Relaxed structures from a DFT study of the recoil ejection of Cl from the surface of α-cristobalite SiO2(101) with 4.9 Cl per nm²

They can include metastable forms, forms that only their symmetry keeps from distorting, and reference structures, such as a clean host or a free molecule. Many lattices were held, and may come from another functional. Learned potentials proposed many of the starting structures, and made any amorphous part.

A slab (8 Cl, 8 H, 56 O and 32 Si atoms), relaxed in r2SCAN with the first 40 atoms held:
104
Lattice="12.8567 0 0 -2.0524 12.6918 0 0 0 22.7" pbc="T T F"
H 7.08 2.814 2
H 3.353 5.987 2
H -0.375 9.16 2
H 8.755 12.333 2
H 1.73 0.184 2.474
H 10.859 3.357 2.474
H 7.132 6.53 2.474
H 3.405 9.703 2.474
O 5.86 1.102 3.332
O 2.133 4.275 3.332
O 11.262 7.448 3.332
O 7.535 10.621 3.332
Si 6.589 2.542 3.355
Si 2.862 5.715 3.355
Si -0.866 8.888 3.355
Si 8.264 12.061 3.355
Si 2.254 0.294 3.843
O 9.266 0.518 3.773
Si 11.383 3.467 3.843
O 5.539 3.691 3.773
Si 7.656 6.64 3.843
O 1.812 6.864 3.773
Si 3.929 9.813 3.843
O 10.941 10.037 3.773
O 0 2.816 3.898
O 9.129 5.989 3.898
O 5.402 9.162 3.898
O 1.675 12.335 3.898
Si 5.232 0.017 4.345
O 2.383 1.84 4.29
Si 1.505 3.19 4.345
O 11.512 5.013 4.29
Si 10.634 6.363 4.345
O 7.785 8.186 4.29
Si 6.907 9.536 4.345
O 4.058 11.358 4.29
O 7.806 2.577 4.414
O 4.078 5.75 4.414
O 0.351 8.923 4.414
O 9.48 12.096 4.414
Si 9.104 1.719 4.848
Si 5.377 4.891 4.848
Si 1.649 8.065 4.848
Si 10.779 11.238 4.849
O 10.406 2.674 4.863
O 6.679 5.847 4.863
O 2.952 9.02 4.863
O -0.775 12.193 4.863
O 5.248 0.624 5.848
O 1.52 3.798 5.847
O 10.651 6.971 5.847
O 6.923 10.143 5.847
O 8.923 1.129 6.341
O 5.195 4.303 6.341
O 1.468 7.477 6.342
O 10.598 10.651 6.342
Si 4.771 0.394 7.372
Si 1.042 3.567 7.371
Si 10.172 6.741 7.372
Si 6.445 9.914 7.372
O 0.297 2.141 7.455
O 9.425 5.316 7.456
O 5.699 8.489 7.458
O 1.973 11.66 7.458
Si 9.573 1.288 7.815
O 3.748 1.559 7.815
O 7.315 3.796 7.85
Si 5.845 4.46 7.815
O 0.02 4.732 7.815
O 3.588 6.969 7.85
Si 2.118 7.633 7.816
O 9.15 7.906 7.814
Si -1.609 10.807 7.817
O 5.424 11.08 7.815
O 11.042 0.623 7.851
O -0.139 10.143 7.85
O 9.721 2.842 8.224
O 5.993 6.015 8.226
O 2.266 9.187 8.228
O -1.462 12.36 8.229
O 6.026 0.458 8.386
Si 12.527 0.981 8.375
O 2.297 3.629 8.385
Si 8.8 4.153 8.373
O 11.427 6.802 8.385
Si 5.072 7.326 8.374
O 7.701 9.976 8.384
Si 1.345 10.499 8.375
O 8.617 0.539 8.872
Si 3.579 2.776 8.865
O 4.889 3.711 8.872
Si -0.149 5.949 8.866
O 1.162 6.883 8.872
Si 8.981 9.123 8.866
O 10.292 10.056 8.873
Si 5.254 12.296 8.866
Cl 12.463 1.556 10.309
Cl 8.737 4.724 10.309
Cl 5.009 7.896 10.31
Cl 1.281 11.07 10.311
Cl 3.301 2.103 10.741
Cl -0.427 5.277 10.742
Cl 8.701 8.45 10.741
Cl 4.976 11.623 10.742

A slab (8 Cl, 8 H, 56 O and 32 Si atoms), relaxed in PBEsol with the first 40 atoms held:
104
Lattice="12.8567 0 0 -2.0524 12.6918 0 0 0 22.7" pbc="T T F"
H 7.08 2.814 2
H 3.353 5.987 2
H -0.375 9.16 2
H 8.755 12.333 2
H 1.73 0.184 2.474
H 10.859 3.357 2.474
H 7.132 6.53 2.474
H 3.405 9.703 2.474
O 5.86 1.102 3.332
O 2.133 4.275 3.332
O 11.262 7.448 3.332
O 7.535 10.621 3.332
Si 6.589 2.542 3.355
Si 2.862 5.715 3.355
Si -0.866 8.888 3.355
Si 8.264 12.061 3.355
Si 2.254 0.294 3.843
O 9.266 0.518 3.773
Si 11.383 3.467 3.843
O 5.539 3.691 3.773
Si 7.656 6.64 3.843
O 1.812 6.864 3.773
Si 3.929 9.813 3.843
O 10.941 10.037 3.773
O 0 2.816 3.898
O 9.129 5.989 3.898
O 5.402 9.162 3.898
O 1.675 12.335 3.898
Si 5.232 0.017 4.345
O 2.383 1.84 4.29
Si 1.505 3.19 4.345
O 11.512 5.013 4.29
Si 10.634 6.363 4.345
O 7.785 8.186 4.29
Si 6.907 9.536 4.345
O 4.058 11.358 4.29
O 7.806 2.577 4.414
O 4.078 5.75 4.414
O 0.351 8.923 4.414
O 9.48 12.096 4.414
Si 9.105 1.717 4.859
O 10.414 2.676 4.887
Si 5.378 4.89 4.859
O 6.687 5.849 4.887
Si 1.651 8.063 4.859
O 2.96 9.022 4.887
Si 10.78 11.236 4.859
O -0.768 12.195 4.886
O 5.26 0.641 5.849
O 1.533 3.814 5.849
O 10.663 6.988 5.849
O 6.935 10.16 5.849
O 8.906 1.116 6.353
O 5.178 4.289 6.353
O 1.451 7.463 6.354
O 10.581 10.636 6.354
Si 4.77 0.404 7.377
O 0.303 2.137 7.444
Si 1.042 3.576 7.376
O 9.431 5.311 7.444
Si 10.171 6.75 7.376
O 5.704 8.485 7.446
Si 6.444 9.923 7.377
O 1.978 11.656 7.446
O 11.048 0.601 7.846
Si 9.575 1.281 7.827
O 3.723 1.565 7.807
O 7.32 3.774 7.846
Si 5.848 4.454 7.827
O -0.005 4.737 7.808
O 3.593 6.947 7.846
Si 2.12 7.627 7.827
O 9.126 7.912 7.807
O -0.134 10.12 7.846
Si -1.607 10.8 7.828
O 5.399 11.085 7.807
O 9.744 2.841 8.238
O 6.016 6.014 8.24
O 2.288 9.186 8.242
O -1.439 12.36 8.242
O 6.02 0.486 8.408
Si 12.532 0.98 8.383
O 2.292 3.657 8.408
Si 8.805 4.152 8.381
O 11.422 6.83 8.408
Si 5.078 7.326 8.383
O 7.695 10.004 8.408
Si 1.351 10.498 8.383
O 8.626 0.533 8.903
Si 3.572 2.778 8.879
O 4.898 3.705 8.903
Si -0.156 5.95 8.88
O 1.171 6.877 8.903
Si 8.974 9.124 8.879
O 10.301 10.051 8.903
Si 5.247 12.298 8.88
Cl 12.462 1.563 10.318
Cl 8.736 4.731 10.318
Cl 5.007 7.904 10.319
Cl 1.28 11.078 10.32
Cl 3.294 2.092 10.756
Cl -0.433 5.265 10.756
Cl 8.695 8.438 10.755
Cl 4.97 11.611 10.756

A slab (8 Cl, 8 H, 56 O and 32 Si atoms), relaxed in RPBE with the first 40 atoms held:
104
Lattice="12.8567 0 0 -2.0524 12.6918 0 0 0 22.7" pbc="T T F"
H 7.08 2.814 2
H 3.353 5.987 2
H -0.375 9.16 2
H 8.755 12.333 2
H 1.73 0.184 2.474
H 10.859 3.357 2.474
H 7.132 6.53 2.474
H 3.405 9.703 2.474
O 5.86 1.102 3.332
O 2.133 4.275 3.332
O 11.262 7.448 3.332
O 7.535 10.621 3.332
Si 6.589 2.542 3.355
Si 2.862 5.715 3.355
Si -0.866 8.888 3.355
Si 8.264 12.061 3.355
Si 2.254 0.294 3.843
O 9.266 0.518 3.773
Si 11.383 3.467 3.843
O 5.539 3.691 3.773
Si 7.656 6.64 3.843
O 1.812 6.864 3.773
Si 3.929 9.813 3.843
O 10.941 10.037 3.773
O 0 2.816 3.898
O 9.129 5.989 3.898
O 5.402 9.162 3.898
O 1.675 12.335 3.898
Si 5.232 0.017 4.345
O 2.383 1.84 4.29
Si 1.505 3.19 4.345
O 11.512 5.013 4.29
Si 10.634 6.363 4.345
O 7.785 8.186 4.29
Si 6.907 9.536 4.345
O 4.058 11.358 4.29
O 7.806 2.577 4.414
O 4.078 5.75 4.414
O 0.351 8.923 4.414
O 9.48 12.096 4.414
Si 9.107 1.713 4.878
O 10.419 2.679 4.903
Si 5.38 4.886 4.878
O 6.691 5.852 4.903
Si 1.653 8.059 4.878
O 2.964 9.025 4.903
Si 10.782 11.232 4.878
O -0.763 12.198 4.903
O 5.239 0.618 5.88
O 1.512 3.791 5.88
O 10.642 6.964 5.88
O 6.914 10.137 5.88
O 8.915 1.112 6.384
O 5.188 4.285 6.384
O 1.46 7.458 6.384
O 10.59 10.631 6.384
Si 4.764 0.402 7.429
Si 1.037 3.574 7.429
Si 10.166 6.748 7.429
Si 6.439 9.921 7.429
O 0.292 2.133 7.547
O 9.421 5.307 7.547
O 5.694 8.48 7.548
O 1.967 11.652 7.548
O 11.056 0.557 7.894
Si 9.588 1.268 7.872
O 3.711 1.566 7.876
O 7.329 3.729 7.894
Si 5.86 4.44 7.872
O -0.016 4.739 7.877
O 3.601 6.902 7.894
Si 2.133 7.613 7.872
O 9.113 7.912 7.876
O -0.126 10.075 7.894
Si -1.594 10.786 7.872
O 5.387 11.086 7.876
O 9.782 2.831 8.296
O 6.055 6.003 8.297
O 2.327 9.176 8.297
O -1.4 12.349 8.297
O 6.021 0.503 8.468
Si 12.533 0.949 8.471
O 2.294 3.675 8.468
Si 8.806 4.122 8.471
O 11.423 6.848 8.467
Si 5.079 7.295 8.471
O 7.696 10.021 8.468
Si 1.351 10.467 8.471
O 8.633 0.54 8.971
Si 3.57 2.786 8.958
O 4.906 3.712 8.971
Si -0.158 5.958 8.958
O 1.179 6.885 8.971
Si 8.972 9.132 8.958
O 10.308 10.058 8.971
Si 5.245 12.305 8.958
Cl 12.416 1.454 10.445
Cl 8.689 4.626 10.445
Cl 4.961 7.798 10.445
Cl 1.234 10.972 10.445
Cl 3.3 2.137 10.869
Cl -0.428 5.311 10.869
Cl 8.702 8.483 10.869
Cl 4.975 11.656 10.869
